Relaxed structures: Fm-3m Pt(110) on P42/mnm Bi2MgO6(110)

6 cells of Pt(110) on 1 of Bi2MgO6(110), with [1-1-1] along [1-10]; the film is strained by +1.3% and +0.1% in the plane and −0.7% along its normal. The learned potential PET-MAD placed the film on the substrate, for up to three pairs of terminations. DFT then relaxed up to 6 Å on each side of the interface, with the rest of the substrate held and the rest of the film rigid, and the same atoms of each slab alone.

The interface (Bi28Mg14O84Pt54), relaxed in r2SCAN+rVV10:
180
Lattice="6.825 0 0 0 9.7636 0 0 0 50.4" pbc="T T F"
O 3.411 0 7.447
O 3.41 6.523 7.548
O 3.395 3.241 7.552
O 1.311 4.885 8.618
O 5.515 4.88 8.624
O 1.261 1.596 8.736
Bi 3.416 1.639 8.731
O 5.57 1.603 8.712
Mg 3.411 4.882 8.729
Bi 3.414 8.125 8.73
O 1.259 8.166 8.731
O 5.568 8.167 8.726
Mg 0 0.001 9.005
Bi 0.006 3.227 8.98
Bi 6.824 6.538 8.978
O 3.42 9.762 10.13
O 3.411 3.244 10.185
O 3.414 6.515 10.183
O 6.821 0 10.983
O 6.822 3.287 11.007
O 6.823 6.475 11.005
Mg 3.412 9.762 12.247
Bi 0 1.624 12.348
O 2.086 1.603 12.285
O 4.739 1.604 12.286
Bi 3.412 3.255 12.279
O 2.055 4.881 12.305
O 4.766 4.881 12.306
Mg 6.822 4.881 12.347
Bi 3.41 6.508 12.278
Bi 0 8.14 12.348
O 2.085 8.159 12.286
O 4.739 8.157 12.289
O 0 3.273 13.611
O 0 6.491 13.611
O 0 0 13.65
O 3.413 0 14.363
O 3.413 3.273 14.402
O 3.413 6.491 14.402
Mg 0 0 15.713
O 1.311 1.609 15.713
Bi 3.413 1.628 15.713
O 5.514 1.609 15.713
Bi 0 3.253 15.713
O 1.35 4.882 15.713
Mg 3.413 4.882 15.713
O 5.475 4.882 15.713
Bi 0 6.51 15.713
Bi 3.413 8.135 15.713
O 1.311 8.155 15.713
O 5.514 8.155 15.713
O 3.413 3.273 17.023
O 3.413 6.491 17.023
O 3.413 0 17.063
O 0 0 17.775
O 0 3.273 17.815
O 0 6.491 17.815
Mg 3.413 0 19.125
Bi 0 1.628 19.125
O 2.102 1.609 19.125
O 4.723 1.609 19.125
Bi 3.413 3.253 19.125
Mg 0 4.882 19.125
O 2.062 4.882 19.125
O 4.763 4.882 19.125
Bi 3.413 6.51 19.125
Bi 0 8.135 19.125
O 2.102 8.155 19.125
O 4.723 8.155 19.125
O 0 3.273 20.436
O 0 6.491 20.436
O 0 0 20.475
O 3.413 0 21.188
O 3.413 3.273 21.227
O 3.413 6.491 21.227
Mg 0 0 22.538
O 1.311 1.609 22.538
Bi 3.413 1.628 22.538
O 5.514 1.609 22.538
Bi 0 3.253 22.538
O 1.35 4.882 22.538
Mg 3.413 4.882 22.538
O 5.475 4.882 22.538
Bi 0 6.51 22.538
Bi 3.413 8.135 22.538
O 1.311 8.155 22.538
O 5.514 8.155 22.538
O 3.413 3.273 23.848
O 3.413 6.491 23.848
O 3.413 0 23.888
O 0 0 24.6
O 0 3.273 24.64
O 0 6.491 24.64
Bi 6.783 1.651 25.924
Bi 3.35 3.258 25.929
Bi 0.037 8.118 25.93
O 2.074 1.59 26.034
O 4.758 4.837 25.991
O 2.063 4.927 26.017
Mg 6.82 4.884 25.951
Bi 3.476 6.503 25.975
O 4.749 8.157 25.979
Mg 3.417 9.749 25.95
O 4.679 1.633 26.072
O 2.135 8.126 26.068
O 6.768 0.024 27.251
O 0.022 3.273 27.268
O 6.765 6.487 27.256
O 3.251 3.314 28.066
O 3.504 9.637 28.11
O 3.683 6.437 28.211
O 1.131 8.238 29.134
Mg 6.805 0.085 29.189
Bi 3.595 1.619 29.242
O 5.649 1.707 29.393
Bi 0.333 3.255 29.395
Bi 6.522 6.695 29.366
Mg 3.511 4.824 29.495
Bi 3.146 8.04 29.493
O 1.412 1.18 29.976
O 1.518 5.529 29.969
O 5.512 4.561 30.131
O 5.535 8.772 30.196
O 3.149 3.201 30.6
O 3.459 0.735 31.522
O 3.402 5.619 31.638
Pt 1.442 0.781 31.966
Pt 1.4 5.66 32.011
Pt 6.102 4.08 32.069
Pt 6.104 8.91 32.094
Pt 3.849 7.479 32.234
Pt 3.897 2.587 32.291
Pt 6.148 1.611 33.366
Pt 6.115 6.498 33.402
Pt 1.541 8.151 33.399
Pt 1.548 3.253 33.45
Pt 3.876 4.853 33.519
Pt 3.889 9.727 33.504
Pt 1.58 0.82 34.745
Pt 6.157 4.037 34.802
Pt 1.569 5.721 34.752
Pt 6.158 8.931 34.804
Pt 3.873 2.403 34.895
Pt 3.853 7.302 34.906
Pt 6.169 1.603 36.182
Pt 1.588 3.264 36.205
Pt 3.87 4.87 36.193
Pt 6.156 6.487 36.189
Pt 1.578 8.149 36.189
Pt 3.871 9.761 36.203
Pt 1.602 0.812 37.586
Pt 3.877 2.44 37.586
Pt 6.152 4.067 37.586
Pt 1.602 5.694 37.586
Pt 3.877 7.322 37.586
Pt 6.152 8.949 37.586
Pt 3.879 0 38.937
Pt 6.154 1.628 38.937
Pt 1.604 3.255 38.937
Pt 3.879 4.882 38.937
Pt 6.154 6.51 38.937
Pt 1.604 8.137 38.937
Pt 1.606 0.815 40.303
Pt 3.881 2.442 40.303
Pt 6.156 4.069 40.303
Pt 1.606 5.697 40.303
Pt 3.881 7.324 40.303
Pt 6.156 8.951 40.303
Pt 6.159 1.625 41.808
Pt 1.609 3.252 41.808
Pt 3.884 4.88 41.808
Pt 6.159 6.507 41.808
Pt 1.609 8.134 41.808
Pt 3.884 9.761 41.808
Pt 1.61 0.811 42.957
Pt 3.885 2.439 42.957
Pt 6.16 4.066 42.957
Pt 1.61 5.693 42.957
Pt 3.885 7.32 42.957
Pt 6.16 8.948 42.957

The strained slab of Fm-3m Pt(110) alone (Pt54), relaxed in r2SCAN+rVV10:
54
Lattice="6.825 0 0 0 9.7636 0 0 0 24" pbc="T T F"
Pt 1.618 0.811 6.652
Pt 3.892 2.438 6.652
Pt 6.166 4.066 6.652
Pt 1.616 5.693 6.652
Pt 3.892 7.32 6.652
Pt 6.168 8.947 6.652
Pt 6.167 1.624 7.777
Pt 1.616 3.252 7.777
Pt 3.891 4.879 7.777
Pt 6.166 6.506 7.777
Pt 1.617 8.133 7.777
Pt 3.892 9.761 7.777
Pt 1.614 0.81 9.308
Pt 3.889 2.437 9.308
Pt 6.164 4.064 9.308
Pt 1.614 5.692 9.308
Pt 3.889 7.319 9.308
Pt 6.164 8.946 9.308
Pt 6.163 1.623 10.609
Pt 1.613 3.251 10.609
Pt 3.888 4.878 10.609
Pt 6.163 6.505 10.609
Pt 1.614 8.133 10.609
Pt 3.889 9.76 10.609
Pt 1.614 0.811 12.008
Pt 3.889 2.438 12.008
Pt 6.164 4.065 12.008
Pt 1.614 5.692 12.008
Pt 3.889 7.32 12.008
Pt 6.164 8.947 12.008
Pt 6.165 1.626 13.36
Pt 1.615 3.253 13.36
Pt 3.89 4.88 13.36
Pt 6.165 6.508 13.36
Pt 1.615 8.135 13.36
Pt 3.89 9.762 13.36
Pt 1.617 0.813 14.726
Pt 3.893 2.44 14.726
Pt 6.168 4.067 14.726
Pt 1.617 5.695 14.726
Pt 3.893 7.322 14.726
Pt 6.168 8.949 14.726
Pt 6.17 1.623 16.231
Pt 1.62 3.25 16.231
Pt 3.895 4.878 16.231
Pt 6.17 6.505 16.231
Pt 1.62 8.132 16.231
Pt 3.895 9.759 16.231
Pt 1.621 0.81 17.38
Pt 3.896 2.437 17.38
Pt 6.171 4.064 17.38
Pt 1.621 5.691 17.38
Pt 3.896 7.319 17.38
Pt 6.171 8.946 17.38
